Relaxed structures from a DFT study of these cases:
- dicarbonyl(methylcyclopentadienyl)(nitrosyl)molybdenum adsorbed on amorphous Al2O3 with 7.2 OH per nm²
- the reaction Mo(MeCp)(CO)2(NO) → Mo(MeCp)(CO)(NO)* + CO (Mo(MeCp)(CO)2(NO) = dicarbonyl(methylcyclopentadienyl)(nitrosyl)molybdenum) on amorphous Al2O3 with 7.2 OH per nm²
- the reaction O-H* + Mo(MeCp)(CO)2(NO) → O-Mo(CO)2(NO)* + MeCpH (Mo(MeCp)(CO)2(NO) = dicarbonyl(methylcyclopentadienyl)(nitrosyl)molybdenum) on amorphous Al2O3 with 7.2 OH per nm²

They can include metastable forms and reference structures, such as a clean host or a free molecule. Learned potentials proposed many of the starting structures, and made any amorphous part.

A slab (Al36C8H21MoNO64), relaxed in r2SCAN+rVV10 with the first 52 atoms held:
131
Lattice="10.3634 0 0 -0.0736 10.699 0 0 0 32.5" pbc="T T F"
H 0.559 4.656 6
H 9.607 0.713 6.198
H 5.632 10.403 6.731
O 0.467 5.129 6.828
O 9.748 10.666 6.761
H 9.216 6.821 7.071
O 5.081 10.394 7.52
H 5.85 3.325 7.611
H 1.074 0.032 7.696
O 8.667 6.339 7.703
O 9.895 2.857 7.856
O 7.309 9.059 7.923
O 7.394 1.112 8.008
O 5.21 2.731 8.013
O 2.407 3.369 8.13
Al 9.449 4.684 8.081
Al 1.776 5.05 8.104
O 2.843 6.349 8.106
Al 8.641 10.293 8.097
O 1.708 0.529 8.281
Al 1.059 2.227 8.485
Al 5.694 1.061 8.626
O 7.882 4.029 8.639
O 9.609 8.793 8.656
Al 8.473 2.212 8.85
Al 5.698 9.097 8.78
Al 8.071 7.672 8.858
O 3.776 9.044 9.201
Al 3.864 3.176 9.336
O 0.419 4.942 9.326
O 9.387 0.712 9.424
Al 3.141 7.388 9.432
O 4.031 1.361 9.509
O 6.329 7.542 9.528
Al 2.936 10.63 9.5
O 5.972 10.427 9.972
Al 6.879 4.149 10.114
O 0.801 2.328 10.245
O 5.134 4.168 10.174
Al 10.305 8.272 10.16
O 1.593 7.613 10.329
O 9.011 7.104 10.36
O 7.605 2.534 10.503
O 2.728 4.054 10.619
Al 0.226 0.58 10.739
O 4.096 6.629 10.674
Al 0.954 4.024 10.782
O 1.936 10.629 10.955
O 7.274 5.504 11.122
Al 5.875 6.843 11.183
O 9.971 9.604 11.252
Al 4.009 4.947 11.604
Al 5.897 10.115 11.641
Al 8.885 5.942 11.72
O 10.045 4.548 11.951
Al 8.028 1.817 12.084
Al 1.989 7.265 12.079
O 9.749 1.318 12.216
O 6.38 8.444 12.202
O 4.392 10.526 12.495
O 6.883 0.565 12.577
O 2.477 5.646 12.562
O 5.232 5.974 12.62
O 4.535 3.554 12.74
O 0.268 7.422 12.662
Al 2.556 10.39 12.681
Al 10.095 9.123 12.898
O 2.745 8.527 13.058
O 7.682 3.125 13.193
O 2.313 1.425 13.322
O 8.6 5.933 13.54
O 0.89 10.217 13.529
Al 0.408 1.196 13.713
Al 3.503 2.592 13.8
Al 6.038 3.338 13.756
Al 9.61 4.36 13.812
Al 7.07 8.475 13.889
Al 5.363 0.226 14.025
O 8.818 8.634 13.968
O 0.282 2.911 14.333
Al 2.263 5.347 14.3
Al 5.148 6.125 14.325
Al 9.959 7.02 14.445
O 5.084 1.907 14.473
O 0.544 5.488 14.527
H 1.201 3.249 14.651
O 2.655 3.738 14.792
O 6.625 9.981 14.783
O 9.434 0.899 14.947
O 6.036 4.688 14.898
O 3.501 6.55 14.879
O 6.484 7.139 14.851
Al 2.861 8.319 14.921
O 3.904 9.976 14.91
O 1.01 8.026 15.163
Al 7.616 5.623 15.307
O 8.66 4.133 15.389
Al 8.052 10.642 15.644
Al 9.185 2.501 15.864
O 8.925 6.784 15.947
H 3.941 10.013 15.881
H 0.878 8.259 16.09
O 7.61 1.564 16.322
H 8.643 7.62 16.372
H 4.468 1.896 16.528
O 3.034 8.564 16.701
O 8.448 9.444 16.838
H 6.951 1.849 16.961
H 3.127 4.082 17.215
H 3.206 7.777 17.218
O 10.166 2.47 17.28
O 6.947 5.593 17.281
C 4.174 2.151 17.538
H 0.212 3.282 17.576
H 8.988 9.718 17.582
C 3.465 3.328 17.91
N 6.436 4.712 17.916
H 5.752 10.591 18.007
H 4.18 9.97 18.484
C 5.021 0.009 18.737
C 4.418 1.374 18.704
Mo 5.585 3.478 18.906
C 3.29 3.303 19.315
C 7.201 2.417 19.407
O 8.067 1.738 19.725
H 5.35 10.469 19.721
C 3.886 2.097 19.807
H 2.769 4.038 19.909
C 5.82 4.534 20.574
H 3.894 1.767 20.835
O 5.912 5.16 21.531

A slab (Al36C8H21MoNO64), relaxed in r2SCAN+rVV10 with the first 52 atoms held:
131
Lattice="10.3634 0 0 -0.0736 10.699 0 0 0 32.5" pbc="T T F"
H 0.559 4.656 6
H 9.607 0.713 6.198
H 5.632 10.403 6.731
O 0.467 5.129 6.828
O 9.748 10.666 6.761
H 9.216 6.821 7.071
O 5.081 10.394 7.52
H 5.85 3.325 7.611
H 1.074 0.032 7.696
O 8.667 6.339 7.703
O 9.895 2.857 7.856
O 7.309 9.059 7.923
O 7.394 1.112 8.008
O 5.21 2.731 8.013
O 2.407 3.369 8.13
Al 9.449 4.684 8.081
Al 1.776 5.05 8.104
O 2.843 6.349 8.106
Al 8.641 10.293 8.097
O 1.708 0.529 8.281
Al 1.059 2.227 8.485
Al 5.694 1.061 8.626
O 7.882 4.029 8.639
O 9.609 8.793 8.656
Al 8.473 2.212 8.85
Al 5.698 9.097 8.78
Al 8.071 7.672 8.858
O 3.776 9.044 9.201
Al 3.864 3.176 9.336
O 0.419 4.942 9.326
O 9.387 0.712 9.424
Al 3.141 7.388 9.432
O 4.031 1.361 9.509
O 6.329 7.542 9.528
Al 2.936 10.63 9.5
O 5.972 10.427 9.972
Al 6.879 4.149 10.114
O 0.801 2.328 10.245
O 5.134 4.168 10.174
Al 10.305 8.272 10.16
O 1.593 7.613 10.329
O 9.011 7.104 10.36
O 7.605 2.534 10.503
O 2.728 4.054 10.619
Al 0.226 0.58 10.739
O 4.096 6.629 10.674
Al 0.954 4.024 10.782
O 1.936 10.629 10.955
O 7.274 5.504 11.122
Al 5.875 6.843 11.183
O 9.971 9.604 11.252
Al 4.009 4.947 11.604
Al 5.895 10.121 11.643
Al 8.886 5.941 11.716
O 10.041 4.543 11.946
Al 8.031 1.816 12.083
Al 1.993 7.26 12.078
O 9.753 1.321 12.214
O 6.375 8.451 12.205
O 4.396 10.54 12.501
O 6.888 0.568 12.575
O 2.479 5.643 12.569
O 5.234 5.971 12.617
O 0.265 7.417 12.65
Al 2.562 10.39 12.681
O 4.524 3.551 12.754
Al 10.099 9.121 12.896
O 2.747 8.528 13.051
O 7.684 3.126 13.19
O 2.324 1.421 13.339
O 8.595 5.926 13.534
O 0.894 10.217 13.522
Al 0.417 1.194 13.708
Al 6.037 3.348 13.748
Al 3.513 2.585 13.838
Al 9.61 4.351 13.802
Al 7.07 8.494 13.891
Al 5.365 0.234 14.037
O 8.819 8.634 13.962
O 0.286 2.908 14.335
Al 2.262 5.347 14.314
Al 5.147 6.136 14.323
Al 9.963 7.014 14.428
O 5.108 1.917 14.506
O 0.538 5.482 14.51
H 1.23 3.257 14.625
O 2.62 3.725 14.801
O 6.486 7.151 14.843
O 6.644 10.007 14.794
O 9.443 0.896 14.942
O 6.045 4.7 14.884
O 3.5 6.554 14.873
Al 2.861 8.319 14.919
O 3.921 9.967 14.907
O 1.004 8.023 15.141
Al 7.619 5.627 15.272
O 8.66 4.124 15.386
Al 8.079 10.638 15.662
Al 9.228 2.503 15.854
O 8.931 6.786 15.928
H 3.947 10.006 15.88
H 0.852 8.309 16.05
H 8.658 7.638 16.332
O 7.709 1.543 16.468
H 6.843 1.902 16.666
O 3.012 8.589 16.687
O 8.516 9.394 16.797
H 0.751 2.965 17.094
O 10.276 2.521 17.24
H 3.063 7.811 17.241
O 6.97 5.542 17.256
O 1.093 5.652 17.567
H 8.832 9.626 17.671
N 7.776 5.444 18.142
C 0.156 5.554 18.217
H 1.301 2.695 19.271
Mo 8.975 5.304 19.458
H 9.051 2.249 19.558
C 8.937 7.256 19.747
O 8.906 8.392 19.93
H 2.042 4.082 20.101
C 1.353 3.244 20.21
C 9.134 3.062 20.264
C -0.008 3.691 20.624
H 7.023 3.482 20.867
C 8.072 3.727 20.941
H 1.763 2.574 20.97
C 10.043 4.759 21.512
C 8.629 4.779 21.715
H 0.397 5.419 21.976
H 8.089 5.455 22.359

A slab (Al36C8H21MoNO64), relaxed in r2SCAN+rVV10 with the first 52 atoms held:
131
Lattice="10.3634 0 0 -0.0736 10.699 0 0 0 32.5" pbc="T T F"
H 0.559 4.656 6
H 9.607 0.713 6.198
H 5.632 10.403 6.731
O 0.467 5.129 6.828
O 9.748 10.666 6.761
H 9.216 6.821 7.071
O 5.081 10.394 7.52
H 5.85 3.325 7.611
H 1.074 0.032 7.696
O 8.667 6.339 7.703
O 9.895 2.857 7.856
O 7.309 9.059 7.923
O 7.394 1.112 8.008
O 5.21 2.731 8.013
O 2.407 3.369 8.13
Al 9.449 4.684 8.081
Al 1.776 5.05 8.104
O 2.843 6.349 8.106
Al 8.641 10.293 8.097
O 1.708 0.529 8.281
Al 1.059 2.227 8.485
Al 5.694 1.061 8.626
O 7.882 4.029 8.639
O 9.609 8.793 8.656
Al 8.473 2.212 8.85
Al 5.698 9.097 8.78
Al 8.071 7.672 8.858
O 3.776 9.044 9.201
Al 3.864 3.176 9.336
O 0.419 4.942 9.326
O 9.387 0.712 9.424
Al 3.141 7.388 9.432
O 4.031 1.361 9.509
O 6.329 7.542 9.528
Al 2.936 10.63 9.5
O 5.972 10.427 9.972
Al 6.879 4.149 10.114
O 0.801 2.328 10.245
O 5.134 4.168 10.174
Al 10.305 8.272 10.16
O 1.593 7.613 10.329
O 9.011 7.104 10.36
O 7.605 2.534 10.503
O 2.728 4.054 10.619
Al 0.226 0.58 10.739
O 4.096 6.629 10.674
Al 0.954 4.024 10.782
O 1.936 10.629 10.955
O 7.274 5.504 11.122
Al 5.875 6.843 11.183
O 9.971 9.604 11.252
Al 4.009 4.947 11.604
Al 5.898 10.117 11.643
Al 8.889 5.944 11.719
O 10.042 4.545 11.949
Al 8.026 1.819 12.084
Al 1.981 7.264 12.077
O 9.749 1.322 12.209
O 6.383 8.444 12.2
O 4.397 10.525 12.502
O 6.888 0.565 12.578
O 2.474 5.648 12.558
O 5.225 5.979 12.624
O 0.248 7.406 12.642
O 4.54 3.553 12.742
Al 2.562 10.388 12.682
Al 10.101 9.114 12.897
O 2.724 8.529 13.063
O 7.677 3.126 13.195
O 2.32 1.42 13.325
O 8.59 5.926 13.539
O 0.885 10.221 13.532
Al 0.415 1.207 13.698
Al 3.518 2.582 13.804
Al 6.034 3.339 13.771
Al 9.599 4.35 13.808
Al 7.066 8.474 13.887
Al 5.375 0.228 14.039
O 8.817 8.643 13.975
O 0.287 2.919 14.311
Al 2.258 5.349 14.291
Al 5.13 6.14 14.329
Al 9.942 7.005 14.44
O 5.089 1.907 14.489
O 0.542 5.49 14.524
H 1.205 3.258 14.624
O 2.655 3.739 14.771
O 6.647 9.982 14.785
O 9.443 0.915 14.93
O 6.021 4.699 14.907
O 3.474 6.573 14.881
O 6.475 7.144 14.85
Al 2.824 8.34 14.941
O 3.927 9.953 14.906
O 0.952 8.047 15.154
Al 7.602 5.615 15.303
O 8.643 4.112 15.387
Al 8.105 10.599 15.622
H 0.629 8.643 15.843
Al 9.171 2.487 15.879
O 8.917 6.755 15.936
H 3.891 10.079 15.87
O 7.667 1.476 16.403
H 8.668 7.59 16.381
O 2.975 8.664 16.699
O 8.652 9.389 16.755
H 2.747 3.629 16.873
H 7.076 1.613 17.144
O 10.19 2.544 17.276
O 7.016 5.642 17.31
H 2.372 8.249 17.313
H 3.111 6.244 17.351
H 0.147 3.418 17.505
H 8.789 9.648 17.667
C 2.782 4.087 17.853
N 6.145 5.119 17.943
C 2.953 5.482 18.104
H 2.883 1.36 18.55
O 6.022 1.541 18.903
C 5.609 2.618 18.955
Mo 4.836 4.432 18.962
H 1.287 1.795 19.121
C 2.639 3.418 19.104
C 2.354 1.966 19.285
C 2.939 5.68 19.51
H 3.032 6.624 20.026
C 2.753 4.399 20.122
H 2.625 1.626 20.285
C 5.802 4.859 20.648
H 2.688 4.208 21.183
O 6.333 5.144 21.623

A slab (Al36C8H21MoNO64), relaxed in r2SCAN+rVV10 with the first 52 atoms held:
131
Lattice="10.3634 0 0 -0.0736 10.699 0 0 0 32.5" pbc="T T F"
H 0.559 4.656 6
H 9.607 0.713 6.198
H 5.632 10.403 6.731
O 0.467 5.129 6.828
O 9.748 10.666 6.761
H 9.216 6.821 7.071
O 5.081 10.394 7.52
H 5.85 3.325 7.611
H 1.074 0.032 7.696
O 8.667 6.339 7.703
O 9.895 2.857 7.856
O 7.309 9.059 7.923
O 7.394 1.112 8.008
O 5.21 2.731 8.013
O 2.407 3.369 8.13
Al 9.449 4.684 8.081
Al 1.776 5.05 8.104
O 2.843 6.349 8.106
Al 8.641 10.293 8.097
O 1.708 0.529 8.281
Al 1.059 2.227 8.485
Al 5.694 1.061 8.626
O 7.882 4.029 8.639
O 9.609 8.793 8.656
Al 8.473 2.212 8.85
Al 5.698 9.097 8.78
Al 8.071 7.672 8.858
O 3.776 9.044 9.201
Al 3.864 3.176 9.336
O 0.419 4.942 9.326
O 9.387 0.712 9.424
Al 3.141 7.388 9.432
O 4.031 1.361 9.509
O 6.329 7.542 9.528
Al 2.936 10.63 9.5
O 5.972 10.427 9.972
Al 6.879 4.149 10.114
O 0.801 2.328 10.245
O 5.134 4.168 10.174
Al 10.305 8.272 10.16
O 1.593 7.613 10.329
O 9.011 7.104 10.36
O 7.605 2.534 10.503
O 2.728 4.054 10.619
Al 0.226 0.58 10.739
O 4.096 6.629 10.674
Al 0.954 4.024 10.782
O 1.936 10.629 10.955
O 7.274 5.504 11.122
Al 5.875 6.843 11.183
O 9.971 9.604 11.252
Al 4.009 4.947 11.604
Al 5.885 10.121 11.641
Al 8.891 5.933 11.699
O 10.055 4.545 11.955
Al 8.014 1.816 12.09
Al 1.99 7.27 12.083
O 9.744 1.328 12.219
O 6.371 8.449 12.19
O 4.387 10.539 12.498
O 6.889 0.55 12.578
O 2.477 5.653 12.572
O 5.237 5.97 12.619
O 0.27 7.426 12.665
Al 2.552 10.403 12.682
O 4.51 3.569 12.772
Al 10.099 9.129 12.899
O 2.734 8.54 13.057
O 7.621 3.116 13.184
O 2.3 1.441 13.288
O 8.614 5.932 13.507
O 0.885 10.228 13.539
Al 0.407 1.208 13.722
Al 3.482 2.588 13.829
Al 6.003 3.331 13.788
Al 9.681 4.366 13.811
Al 7.066 8.506 13.867
Al 5.347 0.234 14.039
O 8.816 8.621 13.96
Al 2.269 5.367 14.318
Al 5.13 6.144 14.322
O 0.301 2.916 14.361
O 5.058 1.908 14.502
O 0.547 5.513 14.535
Al 9.958 7.041 14.455
H 1.246 3.256 14.668
O 2.625 3.748 14.799
O 6.493 7.146 14.803
O 6.618 9.986 14.782
O 9.41 0.916 14.94
O 6.041 4.717 14.92
O 3.499 6.581 14.873
Al 2.848 8.342 14.928
O 3.905 9.959 14.902
Al 7.638 5.63 15.089
O 0.985 8.039 15.168
O 8.651 4.145 15.331
Al 8.031 10.659 15.65
Al 9.125 2.512 15.852
O 8.854 6.743 15.941
H 3.892 10.071 15.867
H 0.884 8.281 16.098
O 2.29 1.191 16.272
O 7.575 1.567 16.315
H 8.561 7.588 16.338
O 2.969 8.599 16.706
O 8.454 9.433 16.809
H 6.959 1.844 16.998
N 2.592 1.831 17.204
H 3.024 7.801 17.234
O 9.983 2.527 17.349
H 0.184 3.28 17.53
H 9.044 9.675 17.524
O 2.36 5.52 17.601
C 2.583 4.465 18.01
O 5.958 3.027 18.182
C 4.823 2.915 18.38
Mo 2.914 2.668 18.774
H 1.733 10.002 18.798
H 0.206 1.568 19.548
H 3.224 9.786 19.696
C 2.199 10.15 19.773
C 1.133 1.777 20.064
C 2.237 0.882 20.2
H 1.671 9.526 20.5
C 1.495 3.026 20.628
H 0.865 3.902 20.672
C 3.28 1.6 20.847
H 4.249 1.197 21.103
C 2.825 2.924 21.12
H 3.383 3.699 21.623

A slab (Al36C8H21MoNO64), relaxed in r2SCAN+rVV10 with the first 52 atoms held:
131
Lattice="10.3634 0 0 -0.0736 10.699 0 0 0 32.5" pbc="T T F"
H 0.559 4.656 6
H 9.607 0.713 6.198
H 5.632 10.403 6.731
O 0.467 5.129 6.828
O 9.748 10.666 6.761
H 9.216 6.821 7.071
O 5.081 10.394 7.52
H 5.85 3.325 7.611
H 1.074 0.032 7.696
O 8.667 6.339 7.703
O 9.895 2.857 7.856
O 7.309 9.059 7.923
O 7.394 1.112 8.008
O 5.21 2.731 8.013
O 2.407 3.369 8.13
Al 9.449 4.684 8.081
Al 1.776 5.05 8.104
O 2.843 6.349 8.106
Al 8.641 10.293 8.097
O 1.708 0.529 8.281
Al 1.059 2.227 8.485
Al 5.694 1.061 8.626
O 7.882 4.029 8.639
O 9.609 8.793 8.656
Al 8.473 2.212 8.85
Al 5.698 9.097 8.78
Al 8.071 7.672 8.858
O 3.776 9.044 9.201
Al 3.864 3.176 9.336
O 0.419 4.942 9.326
O 9.387 0.712 9.424
Al 3.141 7.388 9.432
O 4.031 1.361 9.509
O 6.329 7.542 9.528
Al 2.936 10.63 9.5
O 5.972 10.427 9.972
Al 6.879 4.149 10.114
O 0.801 2.328 10.245
O 5.134 4.168 10.174
Al 10.305 8.272 10.16
O 1.593 7.613 10.329
O 9.011 7.104 10.36
O 7.605 2.534 10.503
O 2.728 4.054 10.619
Al 0.226 0.58 10.739
O 4.096 6.629 10.674
Al 0.954 4.024 10.782
O 1.936 10.629 10.955
O 7.274 5.504 11.122
Al 5.875 6.843 11.183
O 9.971 9.604 11.252
Al 4.009 4.947 11.604
Al 5.899 10.116 11.64
Al 8.884 5.938 11.718
O 10.043 4.548 11.951
Al 8.026 1.819 12.086
Al 1.988 7.267 12.079
O 9.746 1.316 12.213
O 6.382 8.444 12.196
O 4.397 10.526 12.487
O 6.883 0.568 12.579
O 2.473 5.648 12.56
O 5.233 5.975 12.614
O 4.534 3.559 12.745
O 0.269 7.427 12.673
Al 2.562 10.393 12.695
Al 10.09 9.129 12.898
O 2.74 8.526 13.061
O 7.678 3.125 13.197
O 2.309 1.429 13.321
O 8.594 5.929 13.54
O 0.885 10.217 13.539
Al 0.401 1.198 13.712
Al 3.504 2.592 13.807
Al 6.033 3.335 13.768
Al 9.608 4.352 13.816
Al 7.065 8.482 13.882
Al 5.362 0.246 14.02
O 8.813 8.635 13.967
O 0.277 2.911 14.323
Al 2.258 5.353 14.298
Al 5.141 6.128 14.316
Al 9.962 7.022 14.449
O 5.078 1.915 14.485
O 0.538 5.487 14.528
H 1.196 3.251 14.636
O 2.643 3.741 14.781
O 6.475 7.147 14.845
O 6.607 9.978 14.78
O 9.412 0.907 14.937
O 6.041 4.701 14.891
O 3.501 6.559 14.865
Al 2.845 8.325 14.925
O 3.838 10.027 14.869
O 1.01 8.018 15.194
Al 7.619 5.631 15.261
O 8.647 4.13 15.396
Al 8.044 10.631 15.643
H 3.691 10.274 15.793
Al 9.15 2.49 15.882
O 8.912 6.777 15.944
H 0.897 8.146 16.144
O 7.604 1.528 16.366
H 8.632 7.62 16.359
O 2.953 8.522 16.712
O 8.452 9.406 16.809
H 2.509 3.746 16.939
H 7.046 1.649 17.142
H 3.823 8.521 17.113
O 10.167 2.471 17.275
O 6.855 5.611 17.312
H 3.006 6.354 17.42
H 0.102 3.314 17.619
H 8.984 9.665 17.562
C 2.567 4.21 17.914
C 6.008 5.136 17.958
C 2.848 5.582 18.165
O 5.95 1.631 18.73
N 5.465 2.696 18.881
Mo 4.635 4.292 19.064
C 2.393 3.571 19.172
H 2.16 2.526 19.317
C 2.848 5.803 19.568
H 3.532 7.834 19.645
C 2.577 4.542 20.191
C 2.98 7.122 20.257
H 1.989 7.547 20.436
C 5.69 4.801 20.667
H 3.48 7.028 21.222
H 2.494 4.375 21.255
O 6.26 5.101 21.617

A slab (Al36C8H21MoNO64), relaxed in r2SCAN+rVV10 with the first 52 atoms held:
131
Lattice="10.3634 0 0 -0.0736 10.699 0 0 0 32.5" pbc="T T F"
H 0.559 4.656 6
H 9.607 0.713 6.198
H 5.632 10.403 6.731
O 0.467 5.129 6.828
O 9.748 10.666 6.761
H 9.216 6.821 7.071
O 5.081 10.394 7.52
H 5.85 3.325 7.611
H 1.074 0.032 7.696
O 8.667 6.339 7.703
O 9.895 2.857 7.856
O 7.309 9.059 7.923
O 7.394 1.112 8.008
O 5.21 2.731 8.013
O 2.407 3.369 8.13
Al 9.449 4.684 8.081
Al 1.776 5.05 8.104
O 2.843 6.349 8.106
Al 8.641 10.293 8.097
O 1.708 0.529 8.281
Al 1.059 2.227 8.485
Al 5.694 1.061 8.626
O 7.882 4.029 8.639
O 9.609 8.793 8.656
Al 8.473 2.212 8.85
Al 5.698 9.097 8.78
Al 8.071 7.672 8.858
O 3.776 9.044 9.201
Al 3.864 3.176 9.336
O 0.419 4.942 9.326
O 9.387 0.712 9.424
Al 3.141 7.388 9.432
O 4.031 1.361 9.509
O 6.329 7.542 9.528
Al 2.936 10.63 9.5
O 5.972 10.427 9.972
Al 6.879 4.149 10.114
O 0.801 2.328 10.245
O 5.134 4.168 10.174
Al 10.305 8.272 10.16
O 1.593 7.613 10.329
O 9.011 7.104 10.36
O 7.605 2.534 10.503
O 2.728 4.054 10.619
Al 0.226 0.58 10.739
O 4.096 6.629 10.674
Al 0.954 4.024 10.782
O 1.936 10.629 10.955
O 7.274 5.504 11.122
Al 5.875 6.843 11.183
O 9.971 9.604 11.252
Al 4.009 4.947 11.604
Al 5.895 10.118 11.642
Al 8.889 5.94 11.713
O 10.041 4.541 11.946
Al 8.029 1.813 12.081
Al 1.988 7.257 12.083
O 9.752 1.322 12.213
O 6.379 8.449 12.203
O 4.397 10.532 12.5
O 6.892 0.559 12.577
O 2.479 5.644 12.579
O 5.234 5.972 12.614
O 4.53 3.553 12.741
O 0.259 7.41 12.654
Al 2.561 10.388 12.683
Al 10.1 9.114 12.897
O 2.737 8.53 13.054
O 7.677 3.121 13.185
O 2.318 1.421 13.329
O 8.59 5.918 13.532
O 0.888 10.215 13.529
Al 0.416 1.197 13.704
Al 6.033 3.336 13.748
Al 3.508 2.591 13.812
Al 9.62 4.342 13.801
Al 7.07 8.492 13.888
Al 5.368 0.229 14.039
O 8.821 8.62 13.97
O 0.292 2.907 14.336
Al 2.258 5.357 14.333
Al 5.138 6.139 14.316
O 5.092 1.913 14.48
O 0.529 5.479 14.511
Al 9.952 7.01 14.452
H 1.225 3.255 14.64
O 2.638 3.732 14.791
O 6.486 7.144 14.833
O 6.65 9.997 14.796
O 9.44 0.906 14.939
O 6.043 4.7 14.875
O 3.505 6.572 14.871
Al 2.855 8.33 14.923
O 3.919 9.976 14.905
Al 7.622 5.615 15.2
O 0.995 8.008 15.154
O 8.647 4.114 15.375
Al 8.09 10.624 15.661
Al 9.215 2.501 15.868
H 3.926 10.033 15.878
O 8.885 6.738 15.951
H 0.883 8.242 16.084
O 7.687 1.521 16.44
H 8.605 7.575 16.373
O 2.984 8.642 16.683
H 5.261 1.949 16.814
O 8.509 9.403 16.824
H 2.584 2.059 16.881
O 1.939 5.714 17.248
H 7.328 1.616 17.323
O 10.221 2.557 17.277
H 2.984 7.896 17.282
O 6.609 5.51 17.448
H 0.197 3.428 17.493
H 9.125 9.626 17.523
C 3.244 2.042 17.736
C 4.662 1.997 17.712
N 2.83 5.159 17.78
C 5.641 5.02 17.864
Mo 4.055 4.092 18.577
H 7.242 2.567 19.015
C 5.136 2.033 19.067
C 2.823 2.118 19.089
H 6.904 0.872 19.418
H 1.797 2.163 19.422
C 6.551 1.901 19.539
C 3.988 2.115 19.901
C 4.15 5.217 20.21
H 6.629 2.145 20.599
H 4.008 2.162 20.98
O 4.19 5.833 21.179

A slab (Al36C7H21MoNO63), relaxed in r2SCAN+rVV10 with the first 52 atoms held:
129
Lattice="10.3634 0 0 -0.0736 10.699 0 0 0 32.5" pbc="T T F"
H 0.559 4.656 6
H 9.607 0.713 6.198
H 5.632 10.403 6.731
O 0.467 5.129 6.828
O 9.748 10.666 6.761
H 9.216 6.821 7.071
O 5.081 10.394 7.52
H 5.85 3.325 7.611
H 1.074 0.032 7.696
O 8.667 6.339 7.703
O 9.895 2.857 7.856
O 7.309 9.059 7.923
O 7.394 1.112 8.008
O 5.21 2.731 8.013
O 2.407 3.369 8.13
Al 9.449 4.684 8.081
Al 1.776 5.05 8.104
O 2.843 6.349 8.106
Al 8.641 10.293 8.097
O 1.708 0.529 8.281
Al 1.059 2.227 8.485
Al 5.694 1.061 8.626
O 7.882 4.029 8.639
O 9.609 8.793 8.656
Al 8.473 2.212 8.85
Al 5.698 9.097 8.78
Al 8.071 7.672 8.858
O 3.776 9.044 9.201
Al 3.864 3.176 9.336
O 0.419 4.942 9.326
O 9.387 0.712 9.424
Al 3.141 7.388 9.432
O 4.031 1.361 9.509
O 6.329 7.542 9.528
Al 2.936 10.63 9.5
O 5.972 10.427 9.972
Al 6.879 4.149 10.114
O 0.801 2.328 10.245
O 5.134 4.168 10.174
Al 10.305 8.272 10.16
O 1.593 7.613 10.329
O 9.011 7.104 10.36
O 7.605 2.534 10.503
O 2.728 4.054 10.619
Al 0.226 0.58 10.739
O 4.096 6.629 10.674
Al 0.954 4.024 10.782
O 1.936 10.629 10.955
O 7.274 5.504 11.122
Al 5.875 6.843 11.183
O 9.971 9.604 11.252
Al 4.009 4.947 11.604
Al 5.903 10.109 11.643
Al 8.881 5.947 11.714
O 10.043 4.547 11.943
Al 8.024 1.809 12.077
Al 1.993 7.267 12.082
O 9.751 1.321 12.216
O 6.383 8.439 12.212
O 4.401 10.538 12.493
O 6.9 0.548 12.575
O 2.474 5.644 12.565
O 5.234 5.974 12.622
O 0.273 7.437 12.664
Al 2.569 10.384 12.682
O 4.512 3.561 12.762
Al 10.098 9.131 12.9
O 2.756 8.527 13.056
O 7.658 3.103 13.188
O 2.32 1.428 13.325
O 8.614 5.968 13.514
O 0.903 10.219 13.518
Al 0.435 1.199 13.691
Al 3.507 2.586 13.837
Al 6.026 3.356 13.756
Al 9.615 4.395 13.789
Al 7.071 8.472 13.904
Al 5.36 0.232 14.034
O 8.819 8.688 13.995
O 0.269 2.911 14.341
Al 2.267 5.351 14.308
Al 5.151 6.134 14.332
Al 9.964 7.02 14.436
O 5.096 1.915 14.501
O 0.548 5.488 14.522
H 1.232 3.266 14.621
O 2.59 3.715 14.8
O 6.627 9.995 14.792
O 6.024 4.694 14.903
O 3.498 6.552 14.872
O 6.485 7.144 14.879
Al 2.859 8.322 14.931
O 3.898 9.99 14.897
O 9.484 0.876 14.955
O 1.005 8.028 15.159
O 8.642 4.13 15.322
Al 7.588 5.619 15.399
Al 8.1 10.593 15.618
Al 9.168 2.505 15.745
O 8.949 6.783 15.931
H 3.906 10.051 15.869
H 0.839 8.303 16.07
O 7.702 1.529 16.388
H 8.696 7.622 16.367
H 6.856 1.884 16.67
O 3.043 8.62 16.683
O 8.569 9.418 16.814
H 0.678 3.106 17.011
O 10.183 2.723 17.212
O 7.149 5.417 17.301
H 2.927 7.899 17.302
H 8.179 9.439 17.687
N 7.993 4.761 17.933
H 10.062 0.303 18.575
C 0.088 5.404 18.638
O 0.76 6.347 18.64
Mo 9.244 3.873 18.804
H 1.224 0.896 19.228
C 0.191 0.658 19.481
H 7.706 1.337 19.726
C 9.851 1.834 20.066
C 8.447 2.03 20.097
H 0.131 10.533 20.2
C 0.098 2.963 20.659
C 8.189 3.288 20.729
H 1.161 3.107 20.778
H 7.215 3.712 20.918
C 9.436 3.874 21.084
H 9.585 4.79 21.634
